Relaxed structures: P63mc CdS(10-10) on P63/m Ca5P3O12F(11-20)

4 cells of CdS(10-10) on 1 of Ca5P3O12F(11-20), with [0001] along [0001]; the film is strained by +1.5% and −2.7% in the plane and +1.0% along its normal. The learned potential PET-MAD placed the film on the substrate, for up to three pairs of terminations. DFT then relaxed up to 6 Å on each side of the interface, with the rest of the substrate held and the rest of the film rigid, and the same atoms of each slab alone.

The interface (40 Ca, 48 Cd, 8 F, 96 O, 24 P and 48 S atoms), relaxed in r2SCAN+rVV10:
264
Lattice="6.8595 0 0 0 16.1424 0 0 0 53.76" pbc="T T F"
O 1.608 7.064 6.894
F 5.157 16.054 7.446
Ca 0.272 5.38 7.645
Ca 0.194 10.875 7.578
O 1.571 12.488 7.825
O 2.693 2.258 8.025
O 1.627 9.355 8.011
O 0.263 3.023 8.052
P 1.679 7.835 8.202
Ca 4.992 1.927 8.38
O 5.145 11.889 8.456
Ca 5.108 14.261 8.649
P 1.65 3.094 8.767
O 5.214 5.466 8.822
O 1.976 4.596 8.881
O 0.422 7.361 9.046
O 2.879 7.522 9.117
P 1.681 13.288 9.111
O 2.904 14.223 9.12
O 0.433 14.187 9.294
Ca 1.7 0.15 9.577
Ca 5.044 7.872 9.713
O 6.422 10.185 9.706
P 5.138 11.068 9.775
O 3.991 10.072 9.914
O 6.323 0.701 10.023
O 3.85 0.718 10.156
O 1.571 2.513 10.211
P 5.157 4.889 10.237
O 4.938 3.361 10.258
O 1.762 12.383 10.379
Ca 1.783 9.987 10.596
Ca 1.785 6.074 10.71
P 5.128 0.262 10.874
O 6.467 5.174 11.015
O 4.038 5.598 11.037
O 5.167 12.024 10.984
O 5.116 14.877 11.061
O 1.719 15.146 11.601
Ca 6.834 2.762 11.848
Ca 0.017 13.444 11.832
Ca 3.377 2.641 11.863
F 1.757 8.082 11.865
F 5.291 8.092 11.909
Ca 3.42 13.42 11.875
O 5.183 1.012 12.212
O 1.743 4.167 12.637
O 0.485 10.831 12.631
O 2.962 10.846 12.646
O 1.715 1.277 12.745
P 1.715 15.9 12.949
Ca 5.145 10.078 12.952
Ca 5.145 6.124 13.056
O 5.145 3.774 13.207
P 1.715 11.287 13.439
O 1.715 12.829 13.473
O 5.145 13.509 13.528
O 0.478 15.449 13.74
O 2.952 15.449 13.74
P 1.715 5.098 13.86
O 0.478 6.008 13.855
O 2.952 6.008 13.855
Ca 1.715 8.131 14.146
Ca 5.145 16.082 14.239
O 3.907 2.063 14.53
O 6.382 2.063 14.53
P 5.145 2.974 14.525
O 3.907 8.765 14.645
O 6.382 8.765 14.645
O 1.715 10.704 14.857
O 5.145 11.384 14.912
P 5.145 12.926 14.946
O 1.715 4.298 15.178
Ca 1.715 1.947 15.329
P 5.145 8.314 15.436
Ca 1.715 14.135 15.433
O 5.145 6.794 15.64
O 5.145 3.91 15.74
O 3.907 13.386 15.732
O 6.382 13.386 15.732
O 1.715 7.086 16.256
F 1.715 0 16.523
F 5.145 0 16.523
Ca 3.434 5.381 16.523
Ca 6.855 5.381 16.523
Ca 0.005 10.762 16.523
Ca 3.425 10.762 16.523
O 5.145 9.056 16.788
O 0.478 2.757 17.313
O 2.952 2.757 17.313
O 1.715 12.232 17.305
O 1.715 9.348 17.405
Ca 5.145 2.007 17.612
P 1.715 7.828 17.609
Ca 5.145 14.195 17.716
O 5.145 11.845 17.867
P 1.715 3.216 18.099
O 1.715 4.758 18.133
O 5.145 5.438 18.188
O 0.478 7.378 18.4
O 2.952 7.378 18.4
P 1.715 13.169 18.52
O 0.478 14.079 18.515
O 2.952 14.079 18.515
Ca 1.715 0.06 18.805
Ca 5.145 8.011 18.899
O 3.907 10.134 19.19
O 6.382 10.134 19.19
P 5.145 11.045 19.185
O 3.907 0.693 19.305
O 6.382 0.693 19.305
O 1.715 2.633 19.517
O 5.145 3.313 19.572
P 5.145 4.855 19.606
O 1.715 12.369 19.838
Ca 1.715 10.018 19.989
P 5.145 0.243 20.096
Ca 1.715 6.064 20.093
O 5.143 14.858 20.26
O 3.917 5.323 20.404
O 6.382 5.296 20.417
O 5.164 11.975 20.41
O 2.049 15.176 20.91
Ca 3.425 2.713 21.138
Ca 3.428 13.335 21.143
Ca 6.855 2.73 21.231
F 1.741 8.046 21.216
F 5.067 8.074 21.157
Ca 6.821 13.518 21.155
O 5.119 0.982 21.457
O 1.778 4.25 21.888
O 0.476 10.643 21.885
O 1.714 1.303 21.998
O 2.948 10.923 21.977
P 1.738 15.919 22.215
Ca 5.141 10.067 22.294
Ca 5.199 6.167 22.397
P 1.622 11.22 22.735
O 0.374 15.365 22.659
O 4.91 3.828 22.763
O 1.478 12.76 22.792
O 4.928 13.714 22.856
P 1.748 5.049 23.207
O 0.511 5.952 23.217
O 2.744 15.63 23.346
O 2.964 6.028 23.354
Ca 1.571 8.118 23.462
O 6.489 2.153 23.645
Ca 5.295 16.05 23.593
O 6.146 8.386 23.794
P 5.188 2.896 23.97
O 4.053 1.858 24.09
O 1.626 10.551 24.102
O 5.273 11.56 24.106
O 3.739 8.726 24.15
P 4.907 13.04 24.251
O 1.859 4.088 24.399
Ca 1.734 1.768 24.498
Ca 1.417 14.189 24.654
P 5.057 8.338 24.874
O 3.522 13.092 24.925
O 5.919 13.863 25.103
F 0.373 0.097 25.234
O 5.276 3.672 25.305
Ca 3.448 10.786 25.389
O 4.985 6.907 25.473
Ca 3.531 5.148 25.554
O 5.234 9.38 25.977
S 1.696 6.518 27.182
S 1.668 2.516 27.257
Cd 6.011 2.57 27.261
Cd 6.038 14.54 27.319
S 1.683 14.5 27.442
Cd 6.098 6.575 27.476
S 1.744 10.469 27.514
Cd 6.176 10.341 27.761
S 5.028 0.484 28.389
Cd 2.428 0.474 28.534
S 4.923 4.535 28.488
S 5.055 12.482 28.501
Cd 2.574 8.398 28.628
Cd 2.307 4.51 28.66
Cd 2.498 12.543 28.716
S 5.076 8.375 28.876
S 1.553 0.417 30.938
Cd 5.843 0.414 30.859
Cd 5.78 4.458 30.917
Cd 5.84 12.525 30.932
S 1.483 4.448 30.998
S 1.624 8.464 30.981
S 1.526 12.509 31.036
Cd 5.997 8.484 31.176
Cd 2.44 2.421 32.206
S 4.988 2.433 32.225
Cd 2.44 6.456 32.206
S 4.988 6.468 32.225
Cd 2.44 10.492 32.206
S 4.988 10.504 32.225
Cd 2.44 14.528 32.206
S 4.988 14.54 32.225
S 1.56 2.429 34.584
Cd 5.869 2.425 34.603
S 1.56 6.465 34.584
Cd 5.869 6.46 34.603
S 1.56 10.5 34.584
Cd 5.869 10.496 34.603
S 1.56 14.536 34.584
Cd 5.869 14.531 34.603
Cd 2.44 0.403 35.834
Cd 2.44 4.439 35.834
Cd 2.44 8.474 35.834
Cd 2.44 12.51 35.834
S 4.988 0.415 35.853
S 4.988 4.45 35.853
S 4.988 8.486 35.853
S 4.988 12.522 35.853
S 1.56 0.411 38.211
Cd 5.869 0.407 38.23
S 1.56 4.447 38.211
Cd 5.869 4.442 38.23
S 1.56 8.482 38.211
Cd 5.869 8.478 38.23
S 1.56 12.518 38.211
Cd 5.869 12.514 38.23
Cd 2.44 2.421 39.462
S 4.988 2.433 39.48
Cd 2.44 6.456 39.462
S 4.988 6.468 39.48
Cd 2.44 10.492 39.462
S 4.988 10.504 39.48
Cd 2.44 14.528 39.462
S 4.988 14.54 39.48
S 1.56 2.429 41.839
S 1.56 6.465 41.839
S 1.56 10.5 41.839
S 1.56 14.536 41.839
Cd 5.869 2.425 41.858
Cd 5.869 6.46 41.858
Cd 5.869 10.496 41.858
Cd 5.869 14.531 41.858
Cd 2.502 0.41 43.014
Cd 2.502 4.445 43.014
Cd 2.502 8.481 43.014
Cd 2.502 12.517 43.014
S 5.038 0.409 43.144
S 5.038 4.445 43.144
S 5.038 8.48 43.144
S 5.038 12.516 43.144
S 1.647 0.411 45.42
S 1.647 4.447 45.42
S 1.647 8.483 45.42
S 1.647 12.518 45.42
Cd 5.918 0.41 45.585
Cd 5.918 4.446 45.585
Cd 5.918 8.482 45.585
Cd 5.918 12.517 45.585
Cd 2.948 2.428 46.092
Cd 2.948 6.464 46.092
Cd 2.948 10.499 46.092
Cd 2.948 14.535 46.092
S 5.215 2.428 46.879
S 5.215 6.464 46.879
S 5.215 10.499 46.879
S 5.215 14.535 46.879

The strained slab of P63mc CdS(10-10) alone (48 Cd and 48 S atoms), relaxed in r2SCAN+rVV10:
96
Lattice="6.8595 0 0 0 16.1424 0 0 0 33.6" pbc="T T F"
S 1.769 2.432 6.953
S 1.769 6.466 6.955
S 1.769 10.502 6.953
S 1.768 14.537 6.954
Cd 6.363 2.426 7.744
Cd 6.362 6.461 7.743
Cd 6.362 10.497 7.744
Cd 6.361 14.532 7.743
Cd 2.479 0.414 8.241
Cd 2.481 4.449 8.241
Cd 2.481 8.485 8.241
Cd 2.478 12.52 8.243
S 5.066 0.409 8.415
S 5.068 4.445 8.416
S 5.067 8.48 8.416
S 5.066 12.517 8.415
S 1.607 0.401 10.692
S 1.607 4.437 10.692
S 1.607 8.473 10.692
S 1.606 12.508 10.693
Cd 5.931 0.41 10.82
Cd 5.931 4.446 10.82
Cd 5.931 8.481 10.821
Cd 5.93 12.517 10.82
Cd 2.437 2.416 11.975
S 4.985 2.428 11.993
Cd 2.437 6.452 11.975
S 4.985 6.464 11.993
Cd 2.437 10.488 11.975
S 4.985 10.499 11.993
Cd 2.437 14.523 11.975
S 4.985 14.535 11.993
S 1.556 2.425 14.352
Cd 5.866 2.42 14.371
S 1.556 6.46 14.352
Cd 5.866 6.456 14.371
S 1.556 10.496 14.352
Cd 5.866 10.491 14.371
S 1.556 14.531 14.352
Cd 5.866 14.527 14.371
Cd 2.437 0.399 15.603
S 4.985 0.41 15.621
Cd 2.437 4.434 15.603
S 4.985 4.446 15.621
Cd 2.437 8.47 15.603
S 4.985 8.482 15.621
Cd 2.437 12.505 15.603
S 4.985 12.517 15.621
S 1.556 0.407 17.98
Cd 5.866 0.402 17.999
S 1.556 4.442 17.98
Cd 5.866 4.438 17.999
S 1.556 8.478 17.98
Cd 5.866 8.474 17.999
S 1.556 12.514 17.98
Cd 5.866 12.509 17.999
Cd 2.437 2.416 19.23
S 4.985 2.428 19.249
Cd 2.437 6.452 19.23
S 4.985 6.464 19.249
Cd 2.437 10.488 19.23
S 4.985 10.499 19.249
Cd 2.437 14.523 19.23
S 4.985 14.535 19.249
S 1.556 2.425 21.608
Cd 5.866 2.42 21.626
S 1.556 6.46 21.608
Cd 5.866 6.456 21.626
S 1.556 10.496 21.608
Cd 5.866 10.491 21.626
S 1.556 14.531 21.608
Cd 5.866 14.527 21.626
Cd 2.498 0.405 22.782
Cd 2.498 4.441 22.782
Cd 2.498 8.476 22.782
Cd 2.498 12.512 22.782
S 5.035 0.405 22.912
S 5.035 4.44 22.912
S 5.035 8.476 22.912
S 5.035 12.511 22.912
S 1.644 0.407 25.189
S 1.644 4.443 25.189
S 1.644 8.478 25.189
S 1.644 12.514 25.189
Cd 5.915 0.406 25.353
Cd 5.915 4.441 25.353
Cd 5.915 8.477 25.353
Cd 5.915 12.513 25.353
Cd 2.944 2.424 25.861
Cd 2.944 6.459 25.861
Cd 2.944 10.495 25.861
Cd 2.944 14.53 25.861
S 5.212 2.424 26.647
S 5.212 6.459 26.647
S 5.212 10.495 26.647
S 5.212 14.53 26.647
